Relaxed point defects in Y2Ni2In (Cmmm)

Each is one defect in a periodic cell, named by the atoms that it adds and removes. Nearby atoms may have rearranged, and its site needn't be the most stable one. Unless it was free, the lattice is the bulk crystal's, which may come from another functional.

One Y vacancy (In12Ni24Y23), relaxed in PBEsol:
59
Lattice="11.5597 0 0 5.7798 -7.0186 7.2895 -23.1194 0 -14.579" pbc="T T T"
Y -15.412 -1.959 -10.905
Y -7.708 -1.959 -10.905
Y -11.56 -1.915 -10.916
Ni -11.56 -4.216 -9.14
Ni -13.538 -2.812 -9.102
Ni -9.582 -2.812 -9.102
In -13.489 -0.002 -9.065
In -9.631 -0.002 -9.065
Ni -15.542 -4.248 -8.939
Ni -7.577 -4.248 -8.939
Y -13.488 -5.082 -7.294
Y -9.632 -5.082 -7.294
Ni -5.78 -4.378 -7.253
Y -11.56 -1.965 -7.292
Y -7.609 -1.979 -7.321
Y -3.951 -1.979 -7.321
In -7.596 -6.964 -5.58
In -3.964 -6.964 -5.58
Ni -7.642 -4.23 -5.583
Ni -3.918 -4.23 -5.583
Ni -9.602 -2.799 -5.484
Ni -5.78 -2.751 -5.451
Ni -1.959 -2.799 -5.484
In -1.927 -0.009 -5.511
In 1.926 -0.009 -5.511
In -11.56 -7.012 -5.405
Ni -11.56 -4.218 -5.438
Y -9.572 -5.065 -3.673
Y -5.78 -5.054 -3.697
Y -1.989 -5.065 -3.673
Y -3.834 -1.94 -3.646
Y 0 -1.917 -3.648
Y 3.833 -1.94 -3.646
In 0 -6.943 -1.898
Ni 0 -4.222 -1.857
Ni -3.854 -4.213 -1.797
Ni 3.854 -4.213 -1.797
Ni -1.927 -2.802 -1.8
Ni 1.926 -2.802 -1.8
Ni 5.78 -2.782 -1.818
Y -1.905 -5.099 0.019
Y 1.904 -5.099 0.019
Y 5.78 -5.067 0.014
Y 0 -2.029 0.039
Y 3.844 -1.91 0.02
Y 7.716 -1.91 0.02
Ni 3.87 -4.224 1.836
Ni 7.689 -4.224 1.836
In 0 -7.017 1.913
Ni 0 -4.243 1.905
Ni 1.94 -2.811 1.86
Ni 5.78 -2.783 1.863
Ni 9.619 -2.811 1.86
Y 2.01 -5.079 3.703
Y 5.78 -5.061 3.741
Y 9.549 -5.079 3.703
In 11.559 -7.01 5.433
In 4.007 -6.974 5.636
In 7.552 -6.974 5.636

One Ni vacancy (In12Ni23Y24), relaxed in PBEsol:
59
Lattice="11.5597 0 0 5.7798 -7.0186 7.2895 -23.1194 0 -14.579" pbc="T T T"
In -17.34 0.001 -12.757
In -13.48 -0.012 -12.757
In -9.64 -0.012 -12.757
Y -15.412 -1.928 -10.926
Y -11.56 -1.93 -10.92
Y -7.707 -1.928 -10.926
Ni -15.422 -4.224 -9.095
Ni -11.56 -4.214 -9.103
Ni -7.697 -4.224 -9.095
Ni -13.499 -2.79 -9.09
Ni -9.62 -2.79 -9.09
Ni -5.78 -2.798 -9.097
In -13.503 -0.002 -9.098
In -9.617 -0.002 -9.098
In -5.78 -0.001 -9.099
Y -13.49 -5.087 -7.282
Y -9.629 -5.087 -7.282
Y -5.78 -5.11 -7.279
Y -11.56 -1.92 -7.288
Y -7.688 -1.95 -7.269
Y -3.872 -1.95 -7.269
Ni -7.711 -4.252 -5.467
Ni -3.849 -4.252 -5.467
Ni -11.56 -4.208 -5.467
Ni -9.623 -2.791 -5.467
Ni -1.937 -2.791 -5.467
Y -9.629 -5.087 -3.652
Y -5.78 -5.11 -3.655
Y -1.931 -5.087 -3.652
Y -3.872 -1.95 -3.666
Y 3.872 -1.95 -3.666
Y 0 -1.92 -3.646
Ni -3.862 -4.224 -1.84
Ni 0 -4.214 -1.831
Ni 3.862 -4.224 -1.84
Ni -1.939 -2.79 -1.844
Ni 1.939 -2.79 -1.844
Ni 5.78 -2.798 -1.838
In -1.943 -0.002 -1.836
In 1.943 -0.002 -1.836
In 5.78 -0.001 -1.835
Y -1.928 -5.076 -0.004
Y 1.928 -5.076 -0.004
Y 5.78 -5.092 -0.004
Y 0 -1.93 -0.014
Y 3.853 -1.928 -0.009
Y 7.707 -1.928 -0.009
In 0 -6.958 1.822
In 3.834 -7.018 1.822
In 7.725 -7.018 1.822
Ni 0 -4.202 1.822
Ni 3.856 -4.216 1.822
Ni 7.704 -4.216 1.822
Ni 1.93 -2.786 1.822
Ni 5.78 -2.792 1.822
Ni 9.63 -2.786 1.822
Y 1.928 -5.076 3.648
Y 5.78 -5.092 3.649
Y 9.632 -5.076 3.648

One In vacancy (In11Ni24Y24), relaxed in PBEsol:
59
Lattice="11.5597 0 0 5.7798 -7.0186 7.2895 -23.1194 0 -14.579" pbc="T T T"
In -17.36 0 -12.757
In -13.466 0 -12.757
Y -15.413 -1.929 -10.936
Y -11.538 -1.927 -10.943
Y -7.728 -1.927 -10.943
Ni -15.413 -4.229 -9.099
Ni -11.563 -4.224 -9.105
Ni -7.703 -4.224 -9.105
Ni -13.483 -2.795 -9.119
Ni -9.633 -2.79 -9.125
Ni -5.784 -2.795 -9.119
In -13.476 0 -9.125
In -9.633 0 -9.064
In -5.791 0 -9.125
Y -13.508 -5.091 -7.281
Y -9.633 -5.09 -7.287
Y -5.759 -5.091 -7.281
Y -11.563 -1.938 -7.289
Y -7.703 -1.938 -7.289
Y -3.853 -1.908 -7.304
Ni -11.56 -4.246 -5.467
Ni -7.706 -4.246 -5.467
Ni -3.853 -4.054 -5.467
Ni -9.633 -2.803 -5.467
Ni -5.805 -2.782 -5.467
Ni -1.901 -2.782 -5.467
In -5.786 0 -5.467
In -1.921 0 -5.467
In 1.927 0 -5.467
Y -5.759 -5.091 -3.653
Y -1.948 -5.091 -3.653
Y -9.633 -5.09 -3.647
Y -3.853 -1.908 -3.631
Y -0.004 -1.938 -3.645
Y 3.857 -1.938 -3.645
In 1.927 0 -1.871
Ni -3.853 -4.229 -1.835
Ni -0.004 -4.224 -1.829
Ni 3.857 -4.224 -1.829
Ni -1.923 -2.795 -1.816
Ni 1.927 -2.79 -1.81
Ni 5.776 -2.795 -1.816
In -1.916 0 -1.809
In 5.769 0 -1.809
Y -1.923 -5.081 0
Y 1.927 -5.111 -0.014
Y 5.776 -5.081 0
Y 0.021 -1.927 0.008
Y 3.832 -1.927 0.008
Y 7.706 -1.929 0.002
Ni -0.025 -4.237 1.822
Ni 3.878 -4.237 1.822
Ni 7.706 -4.215 1.822
Ni 1.927 -2.965 1.822
Ni 5.779 -2.772 1.822
Ni 9.634 -2.772 1.822
Y 5.776 -5.081 3.645
Y 9.637 -5.081 3.645
Y 1.927 -5.111 3.659
